Relaxed structures: Pnnm InS(101) on Fd-3m ZnGa2O4(111)

1 cell of InS(101) on 2 of ZnGa2O4(111), with [10-1] along [1-10]; the film is strained by −1.6% and −4.7% in the plane and +2.5% along its normal. The learned potential PET-MAD placed the film on the substrate, for up to three pairs of terminations. DFT then relaxed up to 6 Å on each side of the interface, with the rest of the substrate held and the rest of the film rigid, and the same atoms of each slab alone.

The interface (32 Ga, 32 In, 64 O, 32 S and 16 Zn atoms), relaxed in r2SCAN+rVV10:
176
Lattice="-2.9424 5.0964 0 -8.8272 -5.0964 0 0 0 56" pbc="T T F"
Ga -5.886 3.393 6.996
Zn -5.973 -3.449 7.696
Zn -2.861 1.744 7.73
O -2.982 -0.127 7.84
O -4.54 2.577 7.849
O -7.247 2.604 7.858
O -7.443 -2.467 8.015
O -8.798 -0.116 8.017
O -10.18 -2.481 8.058
O -0.044 -0.025 8.148
O -5.845 0.022 8.164
Ga -8.789 -3.37 9.007
Ga -7.383 -0.867 8.989
Ga -10.254 -0.83 9.005
Ga -4.491 -0.826 9.192
Ga -5.906 1.618 9.192
Ga -4.317 4.302 9.221
O -2.935 -1.694 10.039
O -8.808 -1.688 10.146
O -7.503 -4.332 10.284
O -5.855 -1.556 10.321
O -7.217 0.804 10.323
O -4.504 0.796 10.299
O -1.366 0.766 10.324
O -2.961 3.531 10.325
Zn -5.932 -3.425 10.951
Zn -2.898 1.725 10.986
Ga -8.792 -5.076 11.527
Ga -5.921 -0.02 11.553
Zn -8.835 -1.703 12.074
Zn -2.934 -1.694 12.132
O -8.827 -3.553 12.803
O -10.433 -0.772 12.803
O -7.222 -0.772 12.803
O -4.548 -0.772 12.803
O -1.337 -0.772 12.803
O -5.885 1.544 12.803
O -5.885 -3.398 12.912
O -2.942 1.699 12.912
Ga -7.356 -4.247 13.949
Ga -5.885 -1.699 13.949
Ga -7.356 0.849 13.949
Ga -4.414 0.849 13.949
Ga -1.471 0.849 13.949
Ga -2.942 3.398 13.949
O -5.885 0 14.986
O 0 0 14.986
O -7.222 -2.626 15.096
O -4.548 -2.626 15.096
O -8.827 0.155 15.096
O -2.942 0.155 15.096
O -4.279 2.471 15.096
O -1.606 2.471 15.096
Zn -8.827 -1.699 15.751
Zn -2.942 -1.699 15.751
Ga -5.885 -3.398 16.352
Ga -2.942 1.699 16.352
Zn -5.885 0 16.952
Zn 0 0 16.952
O -7.222 -4.169 17.608
O -5.885 -1.854 17.608
O -7.49 0.927 17.608
O -4.279 0.927 17.608
O -1.605 0.927 17.608
O -2.942 3.243 17.608
O -8.827 -1.699 17.717
O -2.942 -1.699 17.717
Ga -7.356 -2.548 18.754
Ga -4.414 -2.548 18.754
Ga -8.827 0 18.754
Ga -2.942 0 18.754
Ga -4.414 2.548 18.754
Ga -1.471 2.548 18.754
O -5.885 -3.398 19.791
O -2.942 1.699 19.791
O -8.827 -3.243 19.901
O -10.164 -0.927 19.901
O -7.49 -0.927 19.901
O -4.279 -0.927 19.901
O -1.605 -0.927 19.901
O -5.885 1.854 19.901
Zn -5.888 -0.002 20.537
Zn 0.001 0.001 20.568
Ga -5.875 3.402 21.116
Ga -8.843 -1.705 21.178
Zn -2.889 1.727 21.746
Zn -5.926 -3.415 21.757
O -2.926 -0.143 22.342
O -4.525 2.632 22.346
O -7.501 -2.446 22.433
O -8.812 -0.165 22.428
O -7.237 2.613 22.363
O -10.146 -2.456 22.505
O -11.763 0.003 22.538
O -5.872 0.004 22.514
Ga -4.357 -0.861 23.474
Ga -7.352 -0.844 23.525
Ga -5.866 1.75 23.477
Ga -4.407 4.246 23.506
Ga -8.795 -3.418 23.661
Ga -10.308 -0.789 23.651
O -2.934 -1.694 24.506
O -7.356 -4.231 24.59
O -4.487 0.811 24.585
O -8.847 -1.677 24.708
O -5.861 -1.513 24.706
O -1.368 0.724 24.703
O -7.165 0.764 24.715
O -2.993 3.566 24.745
Zn -2.92 1.726 25.196
Zn -8.795 1.713 25.37
Ga -5.755 0.051 25.738
In -1.023 -0.522 26.498
In -9.099 -1.626 26.844
S -10.664 0.252 27.541
S -2.079 1.802 27.462
S -8.082 1.902 27.576
S -5 0.331 27.753
In -5.815 2.92 27.847
In -6.785 -1.443 28.321
In -2.475 1.693 30.014
In -10.432 0.389 30.065
S -6.088 2.543 30.439
S -9.003 -2.682 30.597
S -3.445 3.958 30.622
S -6.418 -1.082 30.75
In -4.077 -0.279 31.022
In -7.931 0.984 30.999
In -8.729 -2.465 33.16
In -3.687 3.846 33.164
S -4.396 -0.397 33.541
S -7.661 1.128 33.544
S -10.227 -0.467 33.658
S -1.724 1.055 33.661
In -6.22 -1.968 34.044
In -5.375 1.91 34.037
In -10.015 -0.238 36.199
In -2.03 0.977 36.204
S -6.004 -1.74 36.584
S -5.682 1.831 36.58
S -8.571 -3.336 36.697
S -3.01 3.282 36.701
In -3.719 -0.959 37.077
In -7.506 0.26 37.084
In -8.359 -3.107 39.239
In -3.317 3.205 39.243
S -4.025 -1.038 39.62
S -7.29 0.487 39.623
S -9.857 -1.109 39.737
S -1.354 0.413 39.74
In -5.85 -2.609 40.124
In -5.005 1.269 40.116
In -9.645 -0.879 42.279
In -1.66 0.336 42.283
S -5.634 -2.382 42.663
S -5.311 1.19 42.66
S -8.201 -3.978 42.777
S -2.64 2.641 42.78
In -3.349 -1.6 43.156
In -7.136 -0.381 43.163
In -8.052 -3.732 45.338
In -2.93 2.627 45.337
S -3.628 -1.774 45.716
S -6.838 -0.233 45.718
S -9.488 -1.698 45.818
S -1.033 -0.21 45.811
In -4.52 0.589 46.154
In -8.435 1.721 46.162
In -1.242 0.007 48.447
In -9.579 -1.407 48.452
In -6.878 -1.045 48.605
In -5.848 2.947 48.6
S -5.227 -2.996 48.689
S -4.985 0.545 48.682
S -7.834 -4.443 48.995
S -2.425 2.075 49.003

The strained slab of Pnnm InS(101) alone (32 In and 32 S atoms), relaxed in r2SCAN+rVV10:
64
Lattice="-2.9424 5.0964 0 -8.8272 -5.0964 0 0 0 35.84" pbc="T T F"
S -4.607 0.166 7.113
S -8.026 1.59 7.112
S -10.641 0.137 7.379
S -2.042 1.704 7.381
In -8.987 -1.795 7.52
In -4.139 4.402 7.524
In -6.286 -1.446 7.658
In -5.791 2.237 7.659
In -10.356 0.553 9.89
In -2.542 1.668 9.894
S -6.359 -1.167 10.289
S -5.992 2.44 10.289
S -9.039 -2.622 10.363
S -3.392 4.037 10.365
In -4.084 -0.39 10.752
In -7.806 0.861 10.757
In -8.718 -2.469 12.924
In -3.676 3.842 12.928
S -4.384 -0.4 13.304
S -7.649 1.125 13.308
S -10.216 -0.471 13.421
S -1.713 1.051 13.425
In -6.209 -1.971 13.808
In -5.364 1.906 13.801
In -10.004 -0.242 15.963
In -2.019 0.973 15.967
S -5.993 -1.744 16.348
S -5.67 1.827 16.344
S -8.56 -3.34 16.461
S -2.999 3.279 16.465
In -3.708 -0.963 16.84
In -7.495 0.256 16.848
In -8.347 -3.11 19.003
In -3.305 3.201 19.007
S -4.014 -1.042 19.384
S -7.279 0.483 19.387
S -9.846 -1.112 19.501
S -1.343 0.41 19.504
In -5.839 -2.613 19.887
In -4.994 1.265 19.88
In -9.633 -0.883 22.043
In -1.649 0.332 22.047
S -5.623 -2.385 22.427
S -5.3 1.186 22.424
S -8.19 -3.981 22.541
S -2.629 2.637 22.544
In -3.337 -1.604 22.92
In -7.125 -0.385 22.927
In -8.04 -3.736 25.102
In -2.919 2.623 25.101
S -3.617 -1.778 25.48
S -6.827 -0.237 25.482
S -9.476 -1.702 25.581
S -1.021 -0.214 25.575
In -4.509 0.585 25.918
In -8.424 1.717 25.926
In -9.568 -1.411 28.215
In -1.231 0.003 28.211
In -6.866 -1.048 28.369
S -4.974 0.541 28.446
In -5.837 2.943 28.364
S -5.216 -3 28.453
S -7.823 -4.447 28.759
S -2.413 2.072 28.767
